Relaxed structures from a DFT study of the aqueous cleavage of the Ge-H bond of GeH(GeH3)2-H (a cluster model of germanium) by HF; 3 further explicit waters

They can include metastable forms and fragments. Learned potentials proposed many of the starting structures.

The reactants' complex (1 F, 3 Ge, 15 H and 3 O atoms, singlet), relaxed in B3LYP-D4 in a continuum of water:
22
pbc="F F F"
Ge -0.601 1.916 1.984
Ge -1.113 1.464 -0.354
Ge -2.629 -0.434 -0.566
H 0.186 1.186 -1.137
F 2.567 -0.415 -2.136
O 2.619 0.276 0.577
O 0.72 -1.929 -1.767
O 0.694 -1.672 0.891
H -1.847 2.479 2.701
H 0.542 2.943 2.129
H -0.182 0.62 2.708
H -1.768 2.714 -0.986
H -2.367 -1.467 0.551
H -2.442 -1.146 -1.924
H -4.099 0.022 -0.458
H -0.114 -1.271 1.248
H 3.478 0.057 0.969
H 2.735 0.129 -0.384
H 1.77 -1.046 -2.021
H -0.106 -1.599 -2.159
H 1.368 -0.949 0.908
H 0.59 -1.879 -0.776

The products' complex (1 F, 3 Ge, 15 H and 3 O atoms, singlet), relaxed in B3LYP-D4 in a continuum of water:
22
pbc="F F F"
Ge -1.803 -0.683 0.63
Ge -0.732 0.935 -0.858
Ge 0.497 2.788 0.155
H -3.369 2.392 0.139
F 0.633 -0.048 -1.652
O 2.614 -0.47 0.29
O 0.499 -2.899 -1.629
O 1.584 -2.94 0.976
H -2.299 -1.898 -0.173
H -0.78 -1.135 1.687
H -2.991 0 1.33
H -1.552 1.308 -2.109
H 1.421 3.426 -0.898
H -0.496 3.837 0.684
H 1.342 2.244 1.321
H 1.976 -2.044 0.839
H 2.446 0.239 0.929
H -3.157 2.959 -0.323
H 0.851 -3.009 -0.718
H 0.481 -1.933 -1.748
H 0.835 -2.79 1.573
H 2 -0.281 -0.447
